Relaxed structures from a DFT study of Cu substituting for Ru at the coincidence interface of RuAl(110) with Ti-terminated TiN(111)

They can include metastable forms and reference structures, such as a clean host or a free molecule. Learned potentials proposed many of the starting structures, and made any amorphous part.

A periodic cell (Al78CuN63Ru77Ti84), relaxed in r2SCAN with the first 68 atoms held:
303
Lattice="-2.9827 8.4365 0 -17.8964 -4.2182 0 0.049 0.2962 22.4024" pbc="T T T"
N -12.57 -0.913 18.349
N -15.535 -0.338 18.343
N -14.607 4.693 18.337
N -14.542 -3.151 18.364
N -17.485 -2.55 18.403
N -9.612 -1.518 18.416
N -18.515 0.248 18.357
N -7.617 0.705 18.439
N -10.617 1.309 18.4
N -13.598 1.882 18.378
N -16.556 2.457 18.387
N -19.497 3.048 18.406
N -8.658 3.514 18.415
N -11.647 4.104 18.364
N -3.623 5.074 18.389
N -6.622 5.694 18.447
N -4.571 7.875 18.431
N -4.587 0.071 18.464
N -2.596 2.283 18.455
N -5.631 2.909 18.454
N -9.627 6.313 18.472
Ti -12.896 -2.577 19.523
Ti -15.791 -1.997 19.533
Ti -11.995 2.434 19.497
Ti -0.883 2.808 19.515
Ti -14.958 3.036 19.514
Ti -12.997 5.222 19.54
Ti -4.922 6.165 19.546
Ti -7.98 -0.923 19.558
Ti -10.929 -0.317 19.562
Ti -13.887 0.222 19.587
Ti -2.849 0.608 19.623
Ti -16.855 0.752 19.596
Ti -5.904 1.201 19.615
Ti -8.972 1.828 19.593
Ti -3.946 3.429 19.582
Ti -17.883 3.623 19.553
Ti -7.011 4.033 19.61
Ti -10.038 4.619 19.611
Ti -1.94 5.539 19.564
Ti -7.95 6.827 19.589
Ti -2.895 8.449 19.572
Ru -15.34 4.634 21.64
Ru -18.453 4.808 21.649
Ru -12.335 0.42 21.672
Ru -9.36 0.365 21.673
Ru -15.378 0.53 21.69
Ru -18.414 0.641 21.697
Ru -0.652 0.641 21.748
Ru -12.19 4.625 21.726
Ru -3.452 4.836 21.716
Ru -6.486 0.363 21.788
Ru -9.165 4.659 21.817
Ru -6.302 4.822 21.774
Al -10.859 -1.746 21.929
Al -13.932 -1.593 21.899
Al -17.003 -1.483 21.92
Ru -3.638 0.549 21.852
Al -13.752 2.548 21.922
Al -10.732 2.527 21.921
Al -16.845 2.63 21.941
Al -7.798 2.546 21.99
Al -4.996 2.647 22.024
Al -2.088 2.718 21.974
Al -19.919 2.755 21.967
Al -10.791 6.669 22.092
Al -4.99 6.977 22.1
Al -7.888 6.814 22.215
Al -16.963 -3.951 1.53
Ru -15.454 -1.877 1.529
Ru -12.429 -1.933 1.521
Al -16.942 0.247 1.506
Al -13.915 0.189 1.492
Al -10.913 0.158 1.509
Ru -15.403 2.31 1.539
Al -16.923 4.436 1.484
Al -13.892 4.382 1.502
Al -2.039 4.485 1.543
Ru -9.432 -1.96 1.599
Ru -18.452 -1.839 1.583
Al -7.961 0.176 1.602
Al -2.054 0.269 1.623
Ru -12.39 2.273 1.554
Ru -9.419 2.28 1.6
Ru -6.469 2.314 1.647
Ru -18.432 2.363 1.559
Ru -3.517 2.357 1.634
Al -10.89 4.367 1.6
Al -4.974 4.454 1.625
Ru -3.515 6.6 1.639
Al -5.023 0.22 1.678
Al -7.909 4.406 1.666
Ru -9.444 6.495 1.734
Ru -6.466 6.567 1.742
Al -13.936 -1.901 3.631
Ru -18.433 0.228 3.645
Ru -15.436 0.214 3.606
Ru -12.431 0.201 3.613
Ru -18.419 4.44 3.623
Ru -15.423 4.42 3.61
Al -16.94 -1.887 3.664
Al -10.945 -1.911 3.672
Ru -9.453 0.198 3.674
Ru -6.487 0.207 3.75
Ru -0.524 0.231 3.692
Al -19.907 2.337 3.722
Al -16.928 2.325 3.658
Al -13.93 2.31 3.657
Al -10.935 2.309 3.706
Al -2.021 2.333 3.742
Ru -12.438 4.409 3.664
Ru -9.453 4.416 3.738
Ru -3.499 4.446 3.712
Ru -3.506 0.225 3.757
Al -7.965 2.316 3.766
Al -4.991 2.327 3.783
Ru -6.468 4.434 3.757
Al -10.96 6.527 3.773
Al -7.97 6.54 3.842
Al -4.978 6.551 3.812
Ru -15.441 -1.91 5.73
Ru -12.442 -1.896 5.745
Al -16.938 0.204 5.705
Al -13.948 0.213 5.672
Al -10.948 0.226 5.729
Al -16.926 4.427 5.713
Al -13.943 4.439 5.746
Ru -18.406 -1.919 5.819
Ru -9.468 -1.878 5.821
Al -7.983 0.232 5.833
Al -1.997 0.202 5.84
Ru -18.416 2.304 5.8
Ru -15.446 2.324 5.759
Ru -12.462 2.339 5.776
Al -19.895 4.414 5.767
Al -10.983 4.444 5.816
Al -2.005 4.412 5.796
Al -4.997 0.216 5.876
Ru -9.477 2.346 5.85
Ru -6.488 2.331 5.898
Ru -3.497 2.308 5.885
Al -7.988 4.442 5.861
Al -4.985 4.425 5.858
Ru -6.48 6.54 5.912
Ru -3.484 6.522 5.87
Ru -9.487 6.554 5.903
Al -13.94 -1.893 7.757
Ru -15.442 0.189 7.773
Ru -12.467 0.24 7.78
Al -14.001 2.354 7.848
Al -16.859 -1.953 7.885
Al -10.961 -1.852 7.856
Ru -18.393 0.144 7.883
Ru -0.47 0.155 7.928
Ru -9.506 0.278 7.912
Al -16.939 2.289 7.887
Al -11.031 2.395 7.914
Ru -18.385 4.397 7.867
Ru -15.453 4.452 7.86
Ru -12.515 4.481 7.932
Ru -6.509 0.244 7.997
Ru -3.475 0.189 7.987
Al -19.871 2.261 7.966
Al -4.989 2.309 8.03
Al -1.96 2.259 7.983
Al -8.021 2.371 8.011
Ru -6.51 4.441 7.977
Ru -3.48 4.382 7.957
Ru -9.531 4.484 7.966
Al -4.968 6.502 8.009
Al -11.026 6.596 8.009
Al -8.004 6.562 8.025
Al -13.985 0.279 9.696
Al -16.845 0.072 9.819
Al -11.083 0.401 9.815
Cu -12.441 -1.714 9.946
Al -19.75 4.326 9.933
Al -16.883 4.363 9.88
Al -14.075 4.497 9.949
Al -1.856 0.093 9.996
Al -4.95 0.198 10.019
Al -8.049 0.348 9.988
Al -1.937 4.28 9.95
Al -5.016 4.411 9.977
Al -11.138 4.528 10.007
Al -8.11 4.5 9.999
Ru -15.122 -1.926 10.068
Ru -15.558 2.248 10.14
Ru -12.683 2.378 10.103
Ru -18.179 -2.029 10.164
Ru -18.411 2.198 10.197
Ru -9.665 2.426 10.192
Ru -3.442 6.398 10.216
Ru -6.49 6.516 10.229
Ru -9.573 6.629 10.248
Ru -9.666 -1.735 10.251
Ru -3.392 2.229 10.27
Ru -6.521 2.401 10.279
Ti -12.901 -2.624 12.308
Ti -15.978 -1.987 12.289
Ti -13.893 0.236 12.33
Ti -11.79 2.425 12.306
Ti -1.034 2.825 12.342
Ti -14.812 3.022 12.309
Ti -17.88 3.623 12.33
Ti -12.845 5.21 12.337
Ti -1.997 5.733 12.349
Ti -4.979 6.303 12.319
Ti -7.942 6.83 12.338
Ti -7.889 -1.07 12.368
Ti -10.807 -0.443 12.357
Ti -3.061 0.617 12.382
Ti -16.912 0.891 12.37
Ti -5.95 1.204 12.398
Ti -8.826 1.842 12.379
Ti -3.948 3.436 12.363
Ti -6.875 4.023 12.403
Ti -9.835 4.614 12.424
Ti -3.05 8.465 12.397
N -14.236 -1.465 13.436
N -12.2 0.738 13.443
N -11.224 -2.085 13.46
N -17.257 -0.821 13.481
N -9.228 0.141 13.505
N -1.363 1.169 13.508
N -15.205 1.357 13.471
N -18.209 1.981 13.525
N -13.168 3.535 13.505
N -2.332 4.007 13.508
N -16.192 4.156 13.451
N -5.276 4.599 13.529
N -19.23 4.773 13.453
N -8.233 5.174 13.543
N -11.21 5.743 13.521
N -6.28 -0.467 13.568
N -4.305 1.772 13.554
N -7.222 2.364 13.584
N -10.184 2.95 13.556
N -3.317 6.808 13.556
N -6.299 7.393 13.573
Ti -14.583 -3.131 14.641
Ti -17.556 -2.522 14.681
Ti -9.576 -1.549 14.695
Ti -12.566 -0.937 14.658
Ti -15.56 -0.331 14.664
Ti -18.561 0.301 14.702
Ti -7.608 0.678 14.75
Ti -10.562 1.276 14.695
Ti -13.535 1.86 14.659
Ti -2.637 2.297 14.72
Ti -16.523 2.497 14.674
Ti -19.518 3.115 14.705
Ti -11.556 4.091 14.731
Ti -14.559 4.703 14.68
Ti -3.634 5.135 14.716
Ti -6.609 5.71 14.727
Ti -9.572 6.295 14.738
Ti -4.627 7.932 14.746
Ti -4.641 0.085 14.772
Ti -5.6 2.896 14.762
Ti -8.564 3.499 14.768
N -12.9 -2.605 15.904
N -15.879 -2.006 15.92
N -10.917 -0.393 15.933
N -13.896 0.202 15.907
N -16.873 0.807 15.922
N -11.908 2.412 15.936
N -14.89 3.013 15.917
N -17.869 3.625 15.929
N -12.903 5.235 15.94
N -7.93 -0.99 15.983
N -2.968 0.624 15.993
N -5.945 1.225 16.01
N -8.925 1.821 15.982
N -0.971 2.822 15.953
N -3.959 3.431 15.983
N -6.938 4.043 16.002
N -9.921 4.641 15.985
N -1.966 5.637 15.956
N -4.953 6.25 15.988
N -7.931 6.85 16.008
N -2.96 8.451 15.958
Ti -14.21 -1.465 17.145
Ti -13.265 3.557 17.149
Ti -11.238 -2.056 17.173
Ti -17.204 -0.877 17.166
Ti -6.278 -0.449 17.246
Ti -9.278 0.163 17.215
Ti -12.258 0.757 17.182
Ti -1.288 1.141 17.228
Ti -15.221 1.344 17.188
Ti -18.196 1.922 17.198
Ti -7.269 2.355 17.241
Ti -10.271 2.962 17.192
Ti -2.311 3.941 17.207
Ti -16.229 4.161 17.157
Ti -5.302 4.565 17.239
Ti -19.191 4.759 17.192
Ti -11.266 5.782 17.226
Ti -3.268 6.755 17.212
Ti -6.262 7.378 17.247
Ti -4.265 1.754 17.272
Ti -8.294 5.193 17.258

A slab (Al78CuN63Ru77Ti84, net moment 14.4 μB), relaxed in r2SCAN with the first 68 atoms held:
303
Lattice="-2.9827 8.4365 0 -17.8964 -4.2182 0 0 0 33.09" pbc="T T F"
N -14.542 -3.151 12.512
N -12.57 -0.913 12.497
N -15.535 -0.338 12.491
N -18.515 0.248 12.505
N -10.617 1.309 12.548
N -13.598 1.882 12.526
N -16.556 2.457 12.535
N -11.647 4.104 12.512
N -14.607 4.693 12.485
N -3.623 5.074 12.537
N -17.485 -2.55 12.551
N -9.612 -1.518 12.564
N -4.587 0.071 12.612
N -7.617 0.705 12.587
N -2.596 2.283 12.603
N -5.631 2.909 12.602
N -19.497 3.048 12.554
N -8.658 3.514 12.564
N -6.622 5.694 12.595
N -9.627 6.313 12.62
N -4.571 7.875 12.579
Ti -11.995 2.434 13.645
Ti -12.896 -2.577 13.671
Ti -15.791 -1.997 13.681
Ti -18.78 -1.41 13.663
Ti -7.98 -0.923 13.706
Ti -10.929 -0.317 13.71
Ti -13.887 0.222 13.735
Ti -16.855 0.752 13.744
Ti -19.837 1.321 13.712
Ti -8.972 1.828 13.741
Ti -14.958 3.036 13.662
Ti -3.946 3.429 13.73
Ti -17.883 3.623 13.701
Ti -20.792 4.231 13.72
Ti -12.997 5.222 13.688
Ti -4.922 6.165 13.694
Ti -7.95 6.827 13.738
Ti -2.849 0.608 13.771
Ti -5.904 1.201 13.764
Ti -7.011 4.033 13.758
Ti -10.038 4.619 13.76
Ru -15.47 -3.628 15.797
Ru -12.335 0.42 15.821
Ru -9.36 0.365 15.821
Ru -15.378 0.53 15.838
Ru -18.414 0.641 15.845
Ru -15.34 4.634 15.788
Ru -6.486 0.363 15.936
Ru -0.652 0.641 15.897
Ru -12.19 4.625 15.875
Ru -6.302 4.822 15.922
Ru -3.452 4.836 15.864
Al -13.932 -1.593 16.047
Ru -3.638 0.549 16
Ru -9.165 4.659 15.965
Al -10.859 -1.746 16.077
Al -17.003 -1.483 16.068
Al -13.752 2.548 16.07
Al -10.732 2.527 16.069
Al -7.798 2.546 16.138
Al -16.845 2.63 16.089
Al -2.088 2.718 16.123
Al -19.919 2.755 16.115
Al -7.808 -1.767 16.24
Al -4.996 2.647 16.172
Al -4.99 6.977 16.248
Al -7.888 6.814 16.363
Ti -17.89 -4.203 6.53
Ti -12.9 -2.585 6.5
Ti -15.892 -1.993 6.507
Ti -18.882 -1.392 6.531
Ti -7.923 -0.965 6.541
Ti -10.908 -0.364 6.515
Ti -13.898 0.226 6.502
Ti -16.889 0.818 6.508
Ti -19.877 1.419 6.528
Ti -8.919 1.845 6.538
Ti -11.901 2.445 6.516
Ti -14.89 3.04 6.504
Ti -17.882 3.633 6.511
Ti -9.914 4.658 6.541
Ti -12.895 5.257 6.517
Ti -4.961 6.247 6.55
Ti -2.974 0.623 6.551
Ti -5.945 1.236 6.554
Ti -3.969 3.436 6.551
Ti -6.941 4.049 6.556
Ti -7.932 6.863 6.556
N -16.224 -3.674 7.629
N -11.242 -2.048 7.623
N -14.23 -1.455 7.616
N -17.218 -0.861 7.63
N -9.254 0.165 7.648
N -12.239 0.762 7.623
N -15.228 1.354 7.615
N -18.214 1.952 7.63
N -10.25 2.979 7.647
N -13.235 3.575 7.622
N -16.222 4.166 7.615
N -11.243 5.792 7.648
N -6.276 -0.439 7.674
N -1.311 1.149 7.657
N -4.291 1.76 7.676
N -7.271 2.373 7.672
N -2.308 3.96 7.653
N -5.289 4.572 7.675
N -8.266 5.185 7.672
N -3.3 6.775 7.656
N -6.281 7.387 7.677
Ti -14.565 -3.139 8.823
Ti -17.542 -2.546 8.846
Ti -9.59 -1.515 8.845
Ti -12.573 -0.921 8.824
Ti -15.56 -0.326 8.828
Ti -18.543 0.272 8.846
Ti -10.586 1.294 8.848
Ti -13.571 1.888 8.825
Ti -16.553 2.481 8.828
Ti -19.532 3.083 8.848
Ti -14.569 4.705 8.827
Ti -4.623 0.086 8.899
Ti -7.605 0.695 8.877
Ti -2.628 2.278 8.875
Ti -5.613 2.891 8.889
Ti -8.599 3.507 8.881
Ti -11.586 4.111 8.85
Ti -3.628 5.094 8.871
Ti -6.614 5.707 8.885
Ti -9.594 6.317 8.874
Ti -4.621 7.908 8.875
N -12.906 -2.599 10.071
N -15.878 -2.01 10.081
N -18.864 -1.41 10.103
N -7.937 -0.978 10.125
N -10.921 -0.377 10.089
N -13.901 0.212 10.071
N -2.961 0.61 10.137
N -16.877 0.803 10.078
N -5.95 1.226 10.148
N -19.859 1.403 10.101
N -8.936 1.835 10.119
N -11.922 2.432 10.083
N -14.906 3.019 10.069
N -3.962 3.416 10.127
N -17.876 3.614 10.081
N -6.954 4.036 10.137
N -20.852 4.217 10.106
N -9.935 4.65 10.119
N -12.913 5.249 10.086
N -4.951 6.236 10.129
N -7.938 6.85 10.146
Ti -16.207 -3.687 11.349
Ti -11.242 -2.051 11.326
Ti -14.215 -1.462 11.312
Ti -17.205 -0.879 11.325
Ti -12.261 0.762 11.333
Ti -15.223 1.345 11.343
Ti -10.28 2.971 11.347
Ti -13.266 3.564 11.31
Ti -16.226 4.158 11.315
Ti -6.28 -0.448 11.389
Ti -9.279 0.17 11.362
Ti -1.287 1.131 11.378
Ti -4.27 1.754 11.418
Ti -18.197 1.917 11.35
Ti -7.277 2.36 11.392
Ti -2.31 3.938 11.36
Ti -5.303 4.562 11.386
Ti -8.296 5.195 11.406
Ti -11.267 5.785 11.373
Ti -3.272 6.752 11.365
Ti -6.266 7.378 11.399
Al -16.867 4.732 18.048
Al -16.899 -3.651 18.088
Ru -15.396 -1.58 18.091
Ru -12.377 -1.641 18.08
Ru -18.389 -1.537 18.135
Al -10.865 0.449 18.071
Al -16.878 0.545 18.072
Al -13.86 0.483 18.059
Ru -15.347 2.603 18.096
Ru -12.338 2.561 18.107
Ru -9.368 2.568 18.145
Ru -18.371 2.662 18.111
Al -13.843 4.672 18.059
Al -1.974 4.784 18.101
Ru -9.387 -1.673 18.153
Al -7.919 0.464 18.154
Al -4.97 0.513 18.221
Al -1.992 0.569 18.169
Ru -6.416 2.605 18.185
Ru -3.458 2.657 18.176
Al -10.841 4.656 18.151
Al -7.855 4.699 18.208
Al -4.912 4.752 18.169
Ru -3.454 6.901 18.181
Ru -9.396 6.784 18.278
Ru -6.41 6.863 18.28
Al -16.87 -1.583 20.237
Al -13.872 -1.607 20.2
Al -10.899 -1.627 20.24
Ru -18.354 0.534 20.216
Ru -15.367 0.508 20.198
Ru -12.377 0.486 20.201
Ru -9.409 0.479 20.242
Ru -0.458 0.541 20.242
Al -16.859 2.625 20.215
Al -13.864 2.597 20.216
Ru -18.352 4.742 20.202
Ru -15.363 4.712 20.19
Ru -12.385 4.692 20.227
Al -7.933 -1.628 20.317
Ru -6.434 0.493 20.288
Ru -3.441 0.529 20.292
Al -19.838 2.644 20.263
Al -10.881 2.591 20.252
Al -7.91 2.598 20.292
Al -4.934 2.625 20.293
Al -1.948 2.643 20.278
Ru -9.392 4.699 20.28
Ru -6.406 4.727 20.29
Ru -3.43 4.752 20.261
Al -4.908 6.856 20.334
Al -7.907 6.831 20.359
Al -16.854 -3.695 22.339
Ru -15.349 -1.596 22.323
Ru -12.391 -1.608 22.349
Al -16.859 0.511 22.323
Al -13.872 0.508 22.313
Al -10.9 0.497 22.341
Ru -18.345 2.625 22.35
Ru -15.367 2.614 22.331
Ru -12.383 2.607 22.349
Al -16.855 4.723 22.312
Al -13.883 4.714 22.325
Ru -18.347 -1.589 22.384
Ru -9.42 -1.616 22.386
Al -7.924 0.496 22.375
Al -4.934 0.502 22.388
Al -1.933 0.52 22.376
Ru -9.403 2.607 22.387
Ru -6.418 2.613 22.411
Ru -3.449 2.622 22.382
Al -10.902 4.712 22.357
Al -7.906 4.721 22.387
Al -4.917 4.736 22.383
Al -1.936 4.733 22.358
Ru -9.413 6.824 22.416
Ru -6.41 6.838 22.421
Ru -3.419 6.848 22.393
Al -16.804 -1.599 24.402
Ru -15.364 0.515 24.419
Ru -12.392 0.506 24.433
Al -16.85 2.619 24.448
Al -13.88 2.615 24.44
Al -1.982 2.622 24.435
Ru -18.343 4.722 24.425
Ru -15.369 4.723 24.426
Ru -12.393 4.718 24.445
Al -13.886 -1.603 24.464
Al -10.911 -1.605 24.48
Al -7.923 -1.606 24.499
Ru -18.339 0.5 24.481
Ru -9.413 0.502 24.458
Ru -6.425 0.503 24.477
Ru -3.432 0.505 24.472
Ru -0.443 0.529 24.498
Al -19.827 2.621 24.486
Al -10.903 2.61 24.473
Al -7.912 2.612 24.508
Al -4.915 2.617 24.518
Ru -9.41 4.718 24.469
Ru -6.416 4.722 24.48
Ru -3.425 4.736 24.463
Al -7.911 6.831 24.508
Al -4.918 6.837 24.506
Al -16.818 -3.746 26.538
Cu -18.333 -1.601 26.475
Ru -15.426 -1.604 26.54
Al -16.812 0.537 26.524
Al -13.893 0.496 26.518
Al -10.916 0.506 26.535
Ru -15.356 2.633 26.543
Al -16.86 4.74 26.521
Al -13.885 4.741 26.525
Al -10.91 4.727 26.547
Al -1.949 4.755 26.547
Ru -12.404 -1.6 26.565
Ru -9.418 -1.599 26.575
Al -7.92 0.506 26.553
Al -4.915 0.513 26.559
Al -1.965 0.474 26.553
Ru -18.321 2.616 26.562
Ru -12.407 2.615 26.551
Ru -9.42 2.611 26.578
Ru -6.414 2.611 26.599
Ru -3.363 2.619 26.579
Al -7.92 4.714 26.556
Al -4.913 4.711 26.559
Ru -9.404 6.833 26.587
Ru -6.422 6.819 26.594
Ru -3.428 6.835 26.587

A slab (Al78CuN63Ru77Ti84, net moment 16.4 μB), relaxed in r2SCAN with the first 68 atoms held:
303
Lattice="-2.9827 8.4365 0 -17.8964 -4.2182 0 0 0 33.09" pbc="T T F"
N -14.542 -3.151 12.512
N -12.57 -0.913 12.497
N -15.535 -0.338 12.491
N -18.515 0.248 12.505
N -10.617 1.309 12.548
N -13.598 1.882 12.526
N -16.556 2.457 12.535
N -11.647 4.104 12.512
N -14.607 4.693 12.485
N -3.623 5.074 12.537
N -17.485 -2.55 12.551
N -9.612 -1.518 12.564
N -4.587 0.071 12.612
N -7.617 0.705 12.587
N -2.596 2.283 12.603
N -5.631 2.909 12.602
N -19.497 3.048 12.554
N -8.658 3.514 12.564
N -6.622 5.694 12.595
N -9.627 6.313 12.62
N -4.571 7.875 12.579
Ti -11.995 2.434 13.645
Ti -12.896 -2.577 13.671
Ti -15.791 -1.997 13.681
Ti -18.78 -1.41 13.663
Ti -7.98 -0.923 13.706
Ti -10.929 -0.317 13.71
Ti -13.887 0.222 13.735
Ti -16.855 0.752 13.744
Ti -19.837 1.321 13.712
Ti -8.972 1.828 13.741
Ti -14.958 3.036 13.662
Ti -3.946 3.429 13.73
Ti -17.883 3.623 13.701
Ti -20.792 4.231 13.72
Ti -12.997 5.222 13.688
Ti -4.922 6.165 13.694
Ti -7.95 6.827 13.738
Ti -2.849 0.608 13.771
Ti -5.904 1.201 13.764
Ti -7.011 4.033 13.758
Ti -10.038 4.619 13.76
Ru -15.47 -3.628 15.797
Ru -12.335 0.42 15.821
Ru -9.36 0.365 15.821
Ru -15.378 0.53 15.838
Ru -18.414 0.641 15.845
Ru -15.34 4.634 15.788
Ru -6.486 0.363 15.936
Ru -0.652 0.641 15.897
Ru -12.19 4.625 15.875
Ru -6.302 4.822 15.922
Ru -3.452 4.836 15.864
Al -13.932 -1.593 16.047
Ru -3.638 0.549 16
Ru -9.165 4.659 15.965
Al -10.859 -1.746 16.077
Al -17.003 -1.483 16.068
Al -13.752 2.548 16.07
Al -10.732 2.527 16.069
Al -7.798 2.546 16.138
Al -16.845 2.63 16.089
Al -2.088 2.718 16.123
Al -19.919 2.755 16.115
Al -7.808 -1.767 16.24
Al -4.996 2.647 16.172
Al -4.99 6.977 16.248
Al -7.888 6.814 16.363
Ti -17.89 -4.203 6.532
Ti -12.9 -2.586 6.502
Ti -15.892 -1.993 6.509
Ti -18.882 -1.393 6.533
Ti -7.923 -0.965 6.543
Ti -10.908 -0.364 6.517
Ti -13.898 0.226 6.503
Ti -16.889 0.818 6.51
Ti -19.877 1.419 6.53
Ti -8.919 1.845 6.54
Ti -11.901 2.445 6.518
Ti -14.89 3.04 6.506
Ti -17.882 3.633 6.513
Ti -9.914 4.658 6.543
Ti -12.895 5.257 6.519
Ti -2.974 0.623 6.553
Ti -5.944 1.236 6.556
Ti -3.969 3.436 6.553
Ti -6.941 4.048 6.558
Ti -4.96 6.247 6.551
Ti -7.932 6.863 6.557
N -16.224 -3.674 7.63
N -11.242 -2.048 7.625
N -14.23 -1.455 7.618
N -17.218 -0.861 7.632
N -9.254 0.165 7.65
N -12.239 0.762 7.625
N -15.227 1.354 7.617
N -18.214 1.951 7.632
N -10.25 2.979 7.649
N -13.235 3.574 7.623
N -16.222 4.166 7.617
N -11.243 5.792 7.649
N -6.275 -0.439 7.676
N -1.311 1.149 7.658
N -4.291 1.76 7.678
N -7.271 2.373 7.674
N -2.307 3.96 7.655
N -5.289 4.572 7.676
N -8.266 5.185 7.674
N -3.3 6.775 7.657
N -6.281 7.387 7.679
Ti -14.565 -3.14 8.824
Ti -17.542 -2.546 8.847
Ti -9.59 -1.515 8.847
Ti -12.573 -0.921 8.825
Ti -15.559 -0.326 8.829
Ti -18.543 0.272 8.847
Ti -10.586 1.294 8.849
Ti -13.571 1.888 8.826
Ti -16.552 2.481 8.829
Ti -19.532 3.083 8.849
Ti -14.569 4.705 8.828
Ti -4.623 0.086 8.9
Ti -7.605 0.695 8.878
Ti -2.628 2.278 8.876
Ti -5.613 2.891 8.89
Ti -8.599 3.507 8.882
Ti -11.586 4.111 8.851
Ti -3.628 5.094 8.872
Ti -6.613 5.707 8.886
Ti -9.594 6.317 8.875
Ti -4.621 7.908 8.876
N -12.906 -2.599 10.072
N -15.878 -2.01 10.082
N -18.864 -1.41 10.103
N -7.937 -0.978 10.126
N -10.921 -0.377 10.09
N -13.901 0.212 10.072
N -2.961 0.61 10.138
N -16.877 0.803 10.079
N -5.95 1.226 10.149
N -19.859 1.403 10.101
N -8.936 1.835 10.12
N -11.922 2.431 10.084
N -14.906 3.019 10.07
N -3.962 3.416 10.127
N -17.876 3.613 10.082
N -6.954 4.036 10.138
N -20.852 4.217 10.107
N -9.935 4.65 10.12
N -12.913 5.249 10.087
N -4.95 6.236 10.129
N -7.938 6.85 10.147
Ti -16.206 -3.686 11.35
Ti -11.242 -2.051 11.327
Ti -14.215 -1.462 11.313
Ti -17.205 -0.879 11.326
Ti -12.261 0.762 11.334
Ti -15.223 1.345 11.343
Ti -10.28 2.971 11.347
Ti -13.266 3.564 11.31
Ti -16.227 4.158 11.315
Ti -6.28 -0.448 11.39
Ti -9.279 0.17 11.362
Ti -1.287 1.132 11.379
Ti -4.27 1.754 11.418
Ti -18.197 1.917 11.351
Ti -7.277 2.36 11.392
Ti -2.309 3.937 11.36
Ti -5.304 4.562 11.386
Ti -8.296 5.195 11.407
Ti -11.267 5.785 11.374
Ti -3.272 6.752 11.366
Ti -6.266 7.378 11.4
Al -16.861 4.73 18.036
Al -16.901 -3.652 18.084
Ru -15.395 -1.579 18.089
Ru -12.378 -1.64 18.081
Ru -18.389 -1.537 18.133
Al -10.866 0.449 18.071
Al -16.881 0.544 18.077
Al -13.86 0.483 18.06
Ru -15.347 2.601 18.097
Ru -12.339 2.562 18.107
Ru -9.369 2.567 18.145
Ru -18.372 2.657 18.116
Al -13.844 4.673 18.063
Al -1.974 4.783 18.108
Ru -9.386 -1.673 18.152
Al -7.918 0.464 18.155
Al -4.978 0.515 18.213
Al -1.992 0.57 18.167
Ru -6.417 2.608 18.186
Ru -3.46 2.661 18.176
Al -10.842 4.656 18.151
Al -7.856 4.699 18.209
Al -4.911 4.753 18.172
Ru -3.455 6.901 18.181
Ru -9.396 6.784 18.277
Ru -6.41 6.864 18.281
Al -16.867 -1.585 20.233
Al -13.877 -1.603 20.208
Al -10.9 -1.629 20.236
Ru -18.356 0.527 20.226
Ru -15.366 0.508 20.199
Ru -12.378 0.486 20.203
Ru -9.411 0.479 20.241
Ru -0.458 0.542 20.241
Al -16.858 2.618 20.218
Al -13.866 2.598 20.218
Al -10.883 2.591 20.249
Ru -18.338 4.742 20.179
Ru -15.368 4.711 20.192
Ru -12.385 4.692 20.228
Al -7.931 -1.627 20.315
Ru -6.433 0.496 20.29
Ru -3.456 0.527 20.274
Al -19.841 2.644 20.267
Al -7.911 2.599 20.289
Al -4.927 2.63 20.3
Al -1.953 2.641 20.274
Ru -9.394 4.699 20.281
Ru -6.405 4.728 20.292
Ru -3.432 4.757 20.267
Al -4.907 6.858 20.34
Al -7.908 6.829 20.362
Al -16.813 -3.698 22.282
Ru -15.368 -1.596 22.337
Ru -12.391 -1.611 22.341
Al -16.859 0.506 22.325
Al -13.875 0.501 22.315
Al -10.9 0.495 22.342
Al -1.974 0.521 22.329
Ru -15.368 2.611 22.336
Ru -12.386 2.603 22.348
Al -16.866 4.724 22.317
Al -13.884 4.711 22.326
Ru -18.347 -1.623 22.387
Ru -9.418 -1.616 22.378
Al -7.925 0.498 22.376
Al -4.924 0.509 22.393
Ru -18.346 2.622 22.351
Ru -9.406 2.608 22.381
Ru -6.42 2.616 22.404
Ru -3.432 2.627 22.392
Al -10.903 4.713 22.36
Al -7.908 4.724 22.388
Al -4.913 4.742 22.389
Al -1.94 4.738 22.363
Ru -9.411 6.827 22.417
Ru -6.41 6.841 22.425
Ru -3.422 6.888 22.427
Al -13.885 -1.608 24.442
Ru -18.334 0.485 24.446
Ru -15.36 0.524 24.431
Ru -12.392 0.5 24.437
Al -16.867 2.618 24.444
Al -13.875 2.62 24.442
Ru -18.391 4.727 24.431
Ru -15.375 4.72 24.426
Ru -12.397 4.718 24.448
Al -16.818 -1.572 24.458
Al -10.907 -1.61 24.46
Al -7.925 -1.605 24.491
Ru -9.413 0.5 24.462
Ru -6.423 0.506 24.477
Ru -3.391 0.513 24.479
Cu -0.442 0.512 24.463
Al -19.79 2.581 24.482
Al -10.904 2.61 24.467
Al -7.924 2.605 24.491
Al -4.912 2.615 24.495
Al -1.972 2.654 24.483
Ru -9.411 4.72 24.473
Ru -6.423 4.706 24.488
Ru -3.433 4.752 24.475
Al -7.907 6.836 24.511
Al -4.954 6.809 24.513
Ru -18.345 -1.662 26.505
Ru -15.344 -1.606 26.548
Ru -12.39 -1.604 26.549
Al -16.864 0.473 26.537
Al -13.877 0.503 26.529
Al -10.909 0.506 26.539
Ru -15.371 2.6 26.537
Al -16.854 4.722 26.512
Al -13.895 4.719 26.525
Al -10.914 4.726 26.548
Ru -3.41 6.894 26.527
Al -16.803 -3.71 26.587
Ru -9.423 -1.605 26.571
Al -7.921 0.512 26.553
Al -4.932 0.506 26.555
Al -1.973 0.501 26.608
Ru -18.316 2.617 26.565
Ru -12.398 2.613 26.555
Ru -9.419 2.615 26.576
Ru -6.419 2.63 26.581
Ru -3.444 2.615 26.589
Al -7.924 4.73 26.568
Al -1.927 4.724 26.553
Al -4.902 4.757 26.572
Ru -9.423 6.832 26.587
Ru -6.432 6.837 26.598
